Relaxed structures: amorphous Co72B22Cr6

A learned potential made each cell by melting and quenching, and DFT then relaxed it at 0 K.

A cell of the glass, with its volume free (22 B, 72 Co and 6 Cr atoms), relaxed in r2SCAN:
100
Lattice="9.9023 0 0 0 9.9023 0 0 0 9.9023" pbc="T T T"
Co 7.068 6.907 0.257
Co 8.144 2.015 0.388
Co 2.658 4.729 0.358
Co 6.26 9.761 0.391
Co 1.065 2.59 0.831
B 0.796 5.595 0.836
Co 0.142 7.601 0.939
Co 9.816 0.522 0.961
Co 4.845 5.829 0.955
Co 8.927 4.242 1.178
Cr 2.596 6.928 1.195
Co 8.116 8.893 1.375
Co 1.891 9.286 1.369
B 5.086 1.224 1.486
Co 4.631 3.489 1.484
Co 3.073 1.478 1.618
B 2.638 3.425 1.803
B 9.384 2.454 1.939
Cr 4.17 9.177 1.911
Co 6.696 2.453 2.081
Co 6.96 5.279 2.142
Co 6.069 7.689 2.134
B 4.248 7.027 2.617
Co 0.983 4.143 2.686
Co 0.648 6.414 2.825
Co 6.443 0.014 2.946
Co 8.477 0.962 2.909
B 8.909 5.307 2.991
Co 0.205 8.997 2.985
Co 0.944 1.63 3.104
Co 3.263 5.283 3.124
Co 8.309 7.35 3.176
Co 4.722 1.316 3.543
Co 8.591 3.4 3.513
Cr 2.437 7.803 3.472
Co 2.999 2.876 3.643
Co 5.715 3.941 3.618
Co 2.633 0.205 3.683
Co 5.474 6.318 4.039
B 6.652 8.227 3.989
Co 7.515 5.394 4.445
B 0.841 3.153 4.523
B 1.737 5.974 4.474
Cr 4.534 8.543 4.467
Co 6.916 2.059 4.606
B 0.667 0.047 4.719
B 4.208 4.623 4.823
Co 0.013 5.072 4.844
Co 8.278 9.42 4.756
Co 9.383 1.693 4.996
Co 0.053 7.663 5.015
Co 4.599 2.723 5.416
Co 2.302 4.242 5.446
B 3.773 0.461 5.525
Co 3.554 6.463 5.456
Co 5.999 0.174 5.614
Co 1.991 1.633 5.557
Co 7.082 7.472 5.732
Co 2.167 8.892 5.696
Co 7.988 3.771 5.971
B 8.509 6.139 6.008
Co 5.72 5.169 6.153
B 5.199 7.227 6.328
Co 1.532 6.505 6.492
Co 0.315 3.102 6.664
B 4.024 4.296 6.678
Co 9.881 9.806 6.67
Co 7.964 1.392 6.775
B 7.726 9.197 6.807
Co 4.165 8.875 7.107
Co 6.17 2.962 7.289
Co 9.709 5.238 7.285
Cr 4.078 1.733 7.352
Co 9.008 7.613 7.447
B 1.223 8.268 7.371
B 1.999 2.538 7.456
Cr 2.171 0.42 7.707
Co 2.354 4.541 7.784
Co 7.318 5.608 7.77
Co 5.944 0.362 7.963
Co 3.922 6.478 7.96
Co 6.429 7.93 7.964
Co 8.371 3.472 8.384
Co 0.163 1.601 8.563
B 7.233 1.742 8.611
Co 4.623 4.288 8.703
Co 1.336 6.513 8.844
Co 8.214 9.796 8.778
B 5.663 6.1 8.952
Co 0.504 9.041 9.047
Co 0.6 4.046 9.13
Co 2.714 8.372 9.145
Co 2.907 2.528 9.232
Co 9.008 5.872 9.424
B 8.622 7.928 9.435
Co 3.98 0.365 9.541
Co 5.555 2.195 9.605
Co 4.87 7.94 9.728
B 1.824 0.798 9.831
Co 6.733 4.358 9.864

A cell of the glass, with its volume free (22 B, 72 Co and 6 Cr atoms), relaxed in r2SCAN:
100
Lattice="9.9221 0 0 0 9.9221 0 0 0 9.9221" pbc="T T T"
B 2.47 2.993 0.01
Co 7.677 9.069 0.048
Co 2.355 7.479 0.117
Co 9.857 8.131 0.105
Co 7.51 6.396 0.275
Co 0.656 5.761 0.461
B 1.716 9.818 0.538
Co 5.651 0.502 0.652
Cr 9.535 0.522 0.882
Co 0.797 3.485 1.107
Co 6.774 4.129 1.11
B 4.017 7.244 1.142
Co 5.913 8.02 1.292
Co 5.008 5.468 1.36
Co 3.566 9.231 1.474
Co 3.572 3.29 1.704
Co 8.505 2.572 1.84
B 4.14 1.255 1.876
Co 8.341 7.828 1.924
Cr 1.899 1.47 2.082
Co 8.814 5.012 2.087
Co 7.494 0.188 2.168
Co 2.743 5.645 2.16
Co 1.111 9.016 2.244
Co 5.952 2.337 2.278
B 2.569 7.642 2.254
Co 0.54 6.813 2.495
B 0.862 4.826 2.562
Co 6.659 6.017 3.018
Co 4.448 7.416 3.12
Cr 5.393 0.146 3.347
Co 9.578 0.88 3.387
Co 4.98 4.307 3.422
B 7.422 1.724 3.516
B 8.553 6.583 3.479
Co 3.893 2.118 3.731
Co 0.063 3.186 3.661
Co 2.353 3.91 3.726
Co 3.067 9.684 3.724
Co 7.541 3.879 3.88
Co 6.821 8.253 3.913
Co 9.308 8.412 3.999
Co 1.987 7.555 4.239
B 1.11 9.568 4.189
B 7.826 0.086 4.289
Cr 0.196 5.515 4.514
Co 1.798 1.581 4.642
Co 3.626 5.869 4.735
B 5.608 6.853 4.782
Co 5.835 2.505 4.998
Co 4.374 8.456 5.222
Co 8.177 1.854 5.298
B 9.218 3.751 5.508
Cr 7.692 6.429 5.476
B 0.162 2.152 5.563
Co 5.638 4.993 5.583
Co 9.879 0.159 5.747
Co 3.637 3.511 5.669
Co 6.109 0.237 5.762
Co 3.854 1.064 5.898
Co 1.331 3.715 6.021
Co 0.123 7.49 5.958
Co 8.004 8.95 6.128
Co 2.139 9.161 6.084
Co 1.957 5.951 6.318
Co 7.491 3.922 6.435
Co 5.779 7.503 6.922
Co 1.521 1.404 7.037
Co 9.32 5.304 6.991
B 4.636 9.35 7.041
Co 7.152 1.82 7.387
Co 5.393 3.405 7.372
Co 4.03 5.316 7.369
B 0.121 8.826 7.401
Co 9.382 2.678 7.506
Co 3.276 7.747 7.527
B 3.203 0.341 7.765
Co 3.175 2.809 7.977
Co 6.852 5.563 7.989
Co 8.336 7.599 8.005
Co 6.665 9.521 8.043
Co 0.838 7.017 8.14
Co 5.03 1.185 8.152
Co 9.1 0.398 8.318
Cr 1.153 4.272 8.482
B 2.506 6.088 8.469
Co 1.655 9.333 8.574
B 6.776 3.606 8.844
B 9.191 6.003 8.913
B 6.457 7.67 8.954
B 5.347 4.724 9.15
Co 4.773 6.642 9.205
Co 4.513 8.922 9.163
Co 1.165 1.678 9.281
Co 8.614 4.181 9.506
Co 7.391 1.813 9.731
B 9.38 2.373 9.727
Co 3.348 1.108 9.848
Co 5.026 2.882 9.837
Co 3.254 4.828 9.778

A cell of the glass, with its volume free (22 B, 72 Co and 6 Cr atoms), relaxed in r2SCAN:
100
Lattice="9.9346 0 0 0 9.9346 0 0 0 9.9346" pbc="T T T"
Co 9.526 0.658 0.003
Co 3.526 8.366 0.043
Co 5.941 8.365 0.11
B 7.476 9.845 0.124
Cr 9.364 3.272 0.204
Co 8.383 5.637 0.304
Co 0.854 7.125 0.337
Co 2.693 5.697 0.691
B 0.971 1.815 1.046
Co 2.352 3.422 1.046
Co 6.859 3.632 1.016
B 0.029 8.791 1.013
B 3.968 0.148 1.239
Co 4.591 2.215 1.201
Co 4.703 4.545 1.226
B 4.338 6.825 1.166
Co 6.387 6.487 1.443
B 8.945 7.198 1.427
Co 1.859 9.34 1.483
Co 6.101 0.342 1.644
Cr 0.371 5.281 1.679
Co 8.243 1.783 1.756
Co 8.185 9.06 1.756
B 8.543 4.134 2.016
Co 2.389 7.267 2.291
Co 4.591 8.436 2.27
Co 2.574 1.546 2.499
Co 0.157 0.508 2.628
Co 0.419 2.897 2.707
B 6.567 8.544 2.688
B 4.397 0.686 2.879
Co 0.206 7.893 2.909
Co 6.386 4.649 3.108
Co 2.109 4.792 3.074
Co 4.169 5.981 3.061
Co 6.048 2.104 3.205
Co 8.46 5.95 3.158
Co 4.167 3.491 3.406
B 0.594 6.069 3.593
Co 7.879 0.624 3.725
Co 8.158 3.257 3.782
Co 2.683 9.378 3.752
Co 6.067 7.016 3.883
B 1.438 1.087 4.092
B 4.076 7.81 4.072
Co 8.021 8.23 4.225
Co 5.597 9.535 4.231
Co 2.147 6.959 4.542
Co 2.152 2.94 4.595
Co 0.23 4.326 4.607
B 3.222 4.985 4.717
B 5.171 5.032 4.658
Co 4.038 1.427 4.811
Co 0.139 9.263 4.871
Co 9.685 1.732 5.091
B 6.117 1.347 5.199
Co 6.148 3.427 5.214
Co 7.31 5.803 5.427
Co 9.786 6.527 5.408
B 7.709 2.114 5.529
Co 4.326 6.453 5.639
Co 3.634 8.76 5.769
Co 7.644 0.182 5.988
Co 1.927 0.613 5.992
Co 6.24 8.005 6.068
Co 8.451 3.813 6.226
Co 3.983 3.861 6.212
Co 2.102 5.497 6.436
Co 5.133 0.283 6.696
Co 1.145 3.028 6.68
B 0.255 4.865 6.657
Cr 1.369 8.028 6.684
Cr 8.526 7.999 6.734
Co 6.28 2.243 7.234
Co 5.806 5.017 7.188
Co 9.787 0.059 7.251
B 3.923 5.909 7.442
Co 3.43 1.932 7.488
Co 8.787 5.844 7.627
Co 8.647 1.9 7.802
Co 4.754 7.932 7.819
Co 3.123 9.51 7.885
B 1.554 0.931 7.991
B 9.584 3.726 7.981
Co 6.917 9.552 8.134
Co 6.848 6.83 8.351
Cr 2.98 4.371 8.548
Co 2.436 6.892 8.49
Co 7.595 4.006 8.554
Co 1.251 2.614 8.942
Co 0.731 5.197 8.9
Co 5.263 3.441 9.02
Co 1.17 9.021 9.027
Co 4.931 0.669 9.218
Co 4.71 6.092 9.297
Cr 8.701 8.148 9.263
B 3.516 2.583 9.43
Co 7.053 1.756 9.561
B 6.382 5.164 9.657
Co 2.593 0.951 9.885

A cell of the glass, with its volume free (22 B, 72 Co and 6 Cr atoms), relaxed in r2SCAN:
100
Lattice="9.9291 0 0 0 9.9291 0 0 0 9.9291" pbc="T T T"
Co 2.804 4.105 0.116
Co 3.928 7.323 0.068
B 0.851 3.557 0.208
Co 0.158 9.298 0.243
Co 0.146 1.697 0.386
B 1.753 7.272 0.372
B 5.736 1.361 0.504
Co 6.187 6.646 0.6
Co 4.32 9.838 0.569
Co 7.999 8.445 0.745
Co 8.869 3.856 0.956
B 4.41 5.38 1.025
Co 0.908 5.474 0.994
Co 4.752 3.246 1.064
Co 2.577 1.82 1.189
Co 8.382 6.124 1.316
Co 2.299 9.047 1.331
Co 6.536 4.527 1.369
B 5.403 8.257 1.385
B 8.691 0.428 1.652
Co 7.156 2.216 1.714
Co 6.506 9.911 1.882
Co 2.775 6.816 2.139
Cr 0.403 7.604 2.141
B 9.206 2.234 2.185
Co 1.144 3.371 2.164
Co 4.621 1.45 2.405
Co 0.688 0.575 2.554
Co 5.019 6.414 2.634
Co 6.955 7.744 2.723
B 2.911 0.376 2.823
B 7.978 3.645 2.829
Cr 3.543 4.338 2.772
B 1.591 5.45 2.896
Co 4.327 8.754 3.058
Co 9.505 5.023 3.223
B 8.683 6.861 3.209
B 6.32 1.409 3.44
Co 7.074 5.467 3.443
Co 5.83 3.372 3.514
Co 8.3 1.082 3.564
Co 2.545 2.179 3.658
Co 1.926 8.638 3.947
Co 9.033 8.724 3.974
Co 0.049 2.733 4.134
B 5.177 5.2 4.349
Cr 6.506 9.464 4.368
Co 1.747 4.339 4.498
Co 3.403 6.357 4.454
B 2.63 0.424 4.64
Co 0.845 6.649 4.551
Co 4.528 1.073 4.719
Co 7.931 3.763 4.871
Co 5.899 7.209 4.914
Co 0.57 0.663 4.958
Co 8.458 6.462 5.143
Co 4.082 3.559 5.161
B 9.793 4.693 5.259
Co 6.712 1.883 5.407
Co 4.036 8.661 5.497
B 6.698 5.314 5.56
Co 8.403 0.289 5.848
B 7.738 8.283 5.848
Co 2.034 2.306 5.978
B 2.899 5.079 6.048
Co 0.215 8.501 6.028
Co 9.457 2.61 6.409
Co 4.79 5.597 6.424
Co 2.267 7.143 6.419
Co 2.22 9.77 6.54
Co 1.164 4.574 6.802
Co 6.056 9.245 6.773
Co 4.835 1.766 6.904
Co 8.558 4.781 6.941
Cr 6.261 3.783 7.057
Co 7.071 6.755 7.086
Co 9.888 6.651 7.246
Co 7.347 1.376 7.545
Co 3.456 3.745 7.546
B 2.87 1.526 7.607
Co 4.351 7.494 7.623
Cr 0.072 0.639 7.848
Cr 8.412 8.781 7.968
Co 4.01 9.72 8.126
Co 1.405 2.76 8.393
Co 1.763 8.307 8.479
Co 2.28 5.976 8.631
B 5.889 6.609 8.619
B 5.709 0.832 8.697
Co 8.773 2.856 8.658
Co 0.082 4.821 8.808
Co 4.936 4.922 9.051
Co 7.536 5.111 9.066
B 7.579 7.148 9.137
Co 2.102 0.551 9.238
Co 4.044 2.093 9.171
Co 6.085 8.72 9.197
Co 6.556 2.914 9.359
Co 9.715 7.071 9.492
Co 7.804 0.737 9.725
